Relaxed structures from a DFT study of acac adsorbed on Sc/Si-terminated ScSi(010) (axes c < a < b)

They can include metastable forms and reference structures, such as a clean host or a free molecule. Learned potentials proposed many of the starting structures, and made any amorphous part.

A slab (C5H7O2Sc32Si32), relaxed in rev-vdW-DF2 with the first 32 atoms held:
78
Lattice="10.8048 0 0 -0.896 10.7675 0 0 0 25" pbc="T T F"
Sc 0.619 0.673 6
Sc 6.022 0.673 6
Sc 3.096 3.365 6
Sc 8.499 3.365 6
Sc 0.171 6.057 6
Sc 5.574 6.057 6
Sc 2.648 8.749 6
Sc 8.051 8.749 6
Si 3.321 0.673 6.562
Si 8.723 0.673 6.562
Si 0.395 3.365 6.562
Si 5.798 3.365 6.562
Si 2.873 6.057 6.562
Si 8.275 6.057 6.562
Si -0.053 8.749 6.562
Si 5.35 8.749 6.562
Si 4.559 2.019 8.182
Si 9.961 2.019 8.182
Si 1.634 4.711 8.182
Si 7.036 4.711 8.182
Si 4.111 7.403 8.182
Si 9.514 7.403 8.182
Si 1.186 10.095 8.182
Si 6.588 10.095 8.182
Sc 1.858 2.019 8.744
Sc 7.26 2.019 8.744
Sc 4.335 4.711 8.744
Sc 9.738 4.711 8.744
Sc 1.41 7.403 8.744
Sc 6.812 7.403 8.744
Sc 3.887 10.095 8.744
Sc 9.289 10.095 8.744
Sc 4.563 2.015 10.93
Sc 9.963 2.018 10.944
Sc 1.636 4.709 10.946
Sc 7.038 4.711 10.933
Sc 4.112 7.402 10.944
Sc 9.512 7.404 10.929
Sc 1.186 10.093 10.933
Sc 6.587 10.095 10.936
Si 1.862 2.019 11.504
Si 7.266 2.022 11.497
Si 4.335 4.707 11.504
Si 9.741 4.71 11.505
Si 1.411 7.399 11.505
Si 6.807 7.4 11.493
Si 3.884 10.089 11.497
Si 9.292 10.1 11.493
Si 0.622 0.673 13.15
Si 3.12 3.344 13.122
Si 0.15 6.077 13.116
Si 5.574 6.054 13.15
Si 6.025 0.669 13.159
Si 8.503 3.371 13.156
Si 2.643 8.745 13.156
Si 8.046 8.753 13.154
Sc 3.325 0.666 13.573
Sc 8.726 0.674 13.579
Sc 5.805 3.36 13.573
Sc 8.267 6.067 13.569
Sc 5.348 8.745 13.579
Sc -0.064 8.756 13.569
Sc 0.426 3.392 13.736
Sc 2.848 6.024 13.736
O 0.607 3.658 15.723
O 2.593 5.823 15.723
C 0.259 4.252 16.808
C 1.971 6.119 16.808
H 9.027 3.611 16.871
H 2.433 8.204 16.867
C 0.882 5.4 17.331
C 9.902 3.635 17.543
C 2.483 7.331 17.54
H 10.142 2.588 17.787
H 3.547 7.184 17.786
H 0.471 5.777 18.268
H 9.643 4.171 18.463
H 1.925 7.544 18.459

A slab (C5H7O2Sc32Si32), relaxed in rev-vdW-DF2 with the first 32 atoms held:
78
Lattice="10.8048 0 0 -0.896 10.7675 0 0 0 25" pbc="T T F"
Sc 0.619 0.673 6
Sc 6.022 0.673 6
Sc 3.096 3.365 6
Sc 8.499 3.365 6
Sc 0.171 6.057 6
Sc 5.574 6.057 6
Sc 2.648 8.749 6
Sc 8.051 8.749 6
Si 3.321 0.673 6.562
Si 8.723 0.673 6.562
Si 0.395 3.365 6.562
Si 5.798 3.365 6.562
Si 2.873 6.057 6.562
Si 8.275 6.057 6.562
Si -0.053 8.749 6.562
Si 5.35 8.749 6.562
Si 4.559 2.019 8.182
Si 9.961 2.019 8.182
Si 1.634 4.711 8.182
Si 7.036 4.711 8.182
Si 4.111 7.403 8.182
Si 9.514 7.403 8.182
Si 1.186 10.095 8.182
Si 6.588 10.095 8.182
Sc 1.858 2.019 8.744
Sc 7.26 2.019 8.744
Sc 4.335 4.711 8.744
Sc 9.738 4.711 8.744
Sc 1.41 7.403 8.744
Sc 6.812 7.403 8.744
Sc 3.887 10.095 8.744
Sc 9.289 10.095 8.744
Sc 4.561 2.017 10.937
Sc 9.963 2.02 10.933
Sc 1.637 4.709 10.929
Sc 7.037 4.712 10.944
Sc 4.111 7.402 10.933
Sc 9.513 7.404 10.947
Sc 1.186 10.095 10.944
Sc 6.586 10.097 10.931
Si 1.857 2.013 11.493
Si 7.264 2.024 11.497
Si 4.342 4.713 11.493
Si 9.738 4.713 11.504
Si 1.408 7.403 11.504
Si 6.814 7.406 11.505
Si 3.883 10.091 11.497
Si 9.287 10.093 11.505
Si 0.195 6.036 13.113
Si 8.03 8.768 13.124
Si 0.618 0.672 13.15
Si 6.02 0.675 13.159
Si 3.103 3.359 13.154
Si 8.506 3.368 13.155
Si 5.576 6.059 13.151
Si 2.647 8.742 13.155
Sc 3.319 0.67 13.579
Sc 8.72 0.679 13.573
Sc 0.408 3.357 13.568
Sc 5.801 3.367 13.579
Sc 2.882 6.045 13.569
Sc 5.344 8.752 13.573
Sc 8.304 6.087 13.739
Sc -0.08 8.719 13.737
O 8.589 6.264 15.728
O -0.234 8.437 15.728
H 8.849 3.813 16.711
C 9.286 5.905 16.747
C 0.186 7.778 16.749
H 2.224 8.422 16.718
C -0.398 6.597 17.24
C 8.83 4.645 17.437
C 1.393 8.354 17.442
H 7.781 4.763 17.752
H 1.171 9.383 17.764
H 0.075 6.166 18.122
H 9.444 4.387 18.307
H 1.711 7.763 18.31

A slab (C5H7O2Sc32Si32), relaxed in rev-vdW-DF2 with the first 32 atoms held:
78
Lattice="10.8048 0 0 -0.896 10.7675 0 0 0 25" pbc="T T F"
Sc 0.619 0.673 6
Sc 6.022 0.673 6
Sc 3.096 3.365 6
Sc 8.499 3.365 6
Sc 0.171 6.057 6
Sc 5.574 6.057 6
Sc 2.648 8.749 6
Sc 8.051 8.749 6
Si 3.321 0.673 6.562
Si 8.723 0.673 6.562
Si 0.395 3.365 6.562
Si 5.798 3.365 6.562
Si 2.873 6.057 6.562
Si 8.275 6.057 6.562
Si -0.053 8.749 6.562
Si 5.35 8.749 6.562
Si 4.559 2.019 8.182
Si 9.961 2.019 8.182
Si 1.634 4.711 8.182
Si 7.036 4.711 8.182
Si 4.111 7.403 8.182
Si 9.514 7.403 8.182
Si 1.186 10.095 8.182
Si 6.588 10.095 8.182
Sc 1.858 2.019 8.744
Sc 7.26 2.019 8.744
Sc 4.335 4.711 8.744
Sc 9.738 4.711 8.744
Sc 1.41 7.403 8.744
Sc 6.812 7.403 8.744
Sc 3.887 10.095 8.744
Sc 9.289 10.095 8.744
Sc 4.554 2.027 10.948
Sc 9.958 2.01 10.934
Sc 1.624 4.699 10.935
Sc 7.024 4.718 10.937
Sc 4.118 7.404 10.935
Sc 9.508 7.401 10.94
Sc 1.189 10.094 10.937
Sc 6.605 10.102 10.942
Si 1.859 2.015 11.517
Si 7.253 2.022 11.497
Si 4.322 4.712 11.516
Si 9.729 4.711 11.481
Si 1.408 7.392 11.505
Si 6.813 7.41 11.512
Si 3.909 10.119 11.453
Si 9.302 10.083 11.509
Si 2.698 8.764 13.001
Si 0.596 0.677 13.12
Si 6.009 0.671 13.148
Si 0.138 6.048 13.124
Si 3.09 3.365 13.16
Si 8.492 3.369 13.156
Si 5.567 6.058 13.153
Si 8.075 8.754 13.189
Sc 8.715 0.684 13.58
Sc 0.378 3.367 13.579
Sc 5.799 3.361 13.588
Sc 8.269 6.053 13.578
Sc 5.344 8.756 13.608
Sc 2.826 6.094 13.741
Sc 0.04 8.748 13.693
Sc 3.291 0.631 13.769
H 3.98 9.494 15.585
O 1.991 10.759 15.648
O 2.605 6.507 15.714
C 2.557 7.823 15.763
H 4.699 7.802 15.842
C 1.308 8.499 16.031
C 3.875 8.506 16.075
C 1.113 9.886 16.102
H 0.353 0.494 16.207
H 0.505 7.849 16.401
C -0.085 10.46 16.811
H 9.965 9.696 17.045
H 3.94 8.712 17.159
H 1.147 0.149 17.758

A slab (C5H7O2Sc32Si32), relaxed in rev-vdW-DF2 with the first 32 atoms held:
78
Lattice="10.8048 0 0 -0.896 10.7675 0 0 0 25" pbc="T T F"
Sc 0.619 0.673 6
Sc 6.022 0.673 6
Sc 3.096 3.365 6
Sc 8.499 3.365 6
Sc 0.171 6.057 6
Sc 5.574 6.057 6
Sc 2.648 8.749 6
Sc 8.051 8.749 6
Si 3.321 0.673 6.562
Si 8.723 0.673 6.562
Si 0.395 3.365 6.562
Si 5.798 3.365 6.562
Si 2.873 6.057 6.562
Si 8.275 6.057 6.562
Si -0.053 8.749 6.562
Si 5.35 8.749 6.562
Si 4.559 2.019 8.182
Si 9.961 2.019 8.182
Si 1.634 4.711 8.182
Si 7.036 4.711 8.182
Si 4.111 7.403 8.182
Si 9.514 7.403 8.182
Si 1.186 10.095 8.182
Si 6.588 10.095 8.182
Sc 1.858 2.019 8.744
Sc 7.26 2.019 8.744
Sc 4.335 4.711 8.744
Sc 9.738 4.711 8.744
Sc 1.41 7.403 8.744
Sc 6.812 7.403 8.744
Sc 3.887 10.095 8.744
Sc 9.289 10.095 8.744
Sc 9.958 2.019 10.935
Sc 7.037 4.707 10.934
Sc 4.128 7.388 10.922
Sc 1.17 10.11 10.922
Sc 4.547 2.021 10.954
Sc 1.645 4.713 10.954
Sc 9.515 7.413 10.954
Sc 6.592 10.082 10.954
Si 1.389 7.379 11.45
Si 3.911 10.12 11.448
Si 1.861 2.034 11.523
Si 7.247 2.005 11.506
Si 4.329 4.698 11.522
Si 9.751 4.725 11.505
Si 6.828 7.407 11.523
Si 9.278 10.087 11.523
Si 2.649 8.747 12.858
Si 0.569 0.712 13.095
Si 5.618 6.009 13.094
Si 5.985 0.632 13.171
Si 3.091 3.373 13.2
Si 8.498 3.363 13.166
Si 0.201 6.088 13.159
Si 8.061 8.743 13.2
Sc 8.691 0.679 13.594
Sc 5.807 3.333 13.594
Sc 0.383 3.388 13.595
Sc 8.3 6.046 13.595
Sc 3.213 0.504 13.803
Sc 5.192 8.627 13.802
Sc 2.964 6.27 13.856
Sc 0.154 8.857 13.857
O 4.115 7.919 15.329
O 1.697 10.136 15.329
H 3.854 5.226 15.757
H 9.845 9.65 15.768
C 3.088 7.286 15.954
C 1.157 9.058 15.956
C 1.807 7.828 16.191
C 3.487 5.955 16.536
C -0.201 9.339 16.543
H 1.158 7.12 16.718
H 2.665 5.469 17.078
H -0.615 8.474 17.077
H 4.357 6.065 17.208
H -0.165 10.208 17.224

A slab (C5H7O2Sc32Si32), relaxed in rev-vdW-DF2 with the first 32 atoms held:
78
Lattice="10.8048 0 0 -0.896 10.7675 0 0 0 25" pbc="T T F"
Sc 0.619 0.673 6
Sc 6.022 0.673 6
Sc 3.096 3.365 6
Sc 8.499 3.365 6
Sc 0.171 6.057 6
Sc 5.574 6.057 6
Sc 2.648 8.749 6
Sc 8.051 8.749 6
Si 3.321 0.673 6.562
Si 8.723 0.673 6.562
Si 0.395 3.365 6.562
Si 5.798 3.365 6.562
Si 2.873 6.057 6.562
Si 8.275 6.057 6.562
Si -0.053 8.749 6.562
Si 5.35 8.749 6.562
Si 4.559 2.019 8.182
Si 9.961 2.019 8.182
Si 1.634 4.711 8.182
Si 7.036 4.711 8.182
Si 4.111 7.403 8.182
Si 9.514 7.403 8.182
Si 1.186 10.095 8.182
Si 6.588 10.095 8.182
Sc 1.858 2.019 8.744
Sc 7.26 2.019 8.744
Sc 4.335 4.711 8.744
Sc 9.738 4.711 8.744
Sc 1.41 7.403 8.744
Sc 6.812 7.403 8.744
Sc 3.887 10.095 8.744
Sc 9.289 10.095 8.744
Sc 4.559 2.021 10.934
Sc 9.962 2.019 10.936
Sc 1.633 4.712 10.944
Sc 7.037 4.71 10.93
Sc 4.109 7.405 10.947
Sc 9.512 7.403 10.934
Sc 1.183 10.098 10.93
Sc 6.588 10.096 10.943
Si 1.86 2.025 11.497
Si 7.258 2.014 11.493
Si 4.334 4.715 11.507
Si 9.742 4.714 11.493
Si 1.411 7.406 11.506
Si 6.809 7.404 11.507
Si 3.884 10.094 11.505
Si 9.284 10.092 11.497
Si 5.595 6.038 13.121
Si 2.625 8.771 13.124
Si 0.615 0.677 13.158
Si 6.019 0.673 13.15
Si 3.101 3.369 13.156
Si 8.504 3.361 13.154
Si 0.172 6.06 13.15
Si 8.048 8.744 13.156
Sc 3.315 0.68 13.573
Sc 8.72 0.672 13.579
Sc 0.396 3.369 13.579
Sc 5.808 3.358 13.57
Sc 8.283 6.048 13.57
Sc -0.06 8.754 13.573
Sc 2.896 6.089 13.739
Sc 5.32 8.723 13.738
O 3.129 6.311 15.722
O 5.118 8.48 15.72
C 3.602 6.156 16.905
C 5.312 8.025 16.905
H 3.125 4.088 17.151
H 7.33 8.684 17.154
C 4.617 6.944 17.476
C 2.992 5.034 17.703
C 6.375 8.734 17.703
H 1.906 5.198 17.792
H 6.114 9.801 17.789
H 4.9 6.685 18.496
H 3.427 4.936 18.705
H 6.509 8.313 18.707
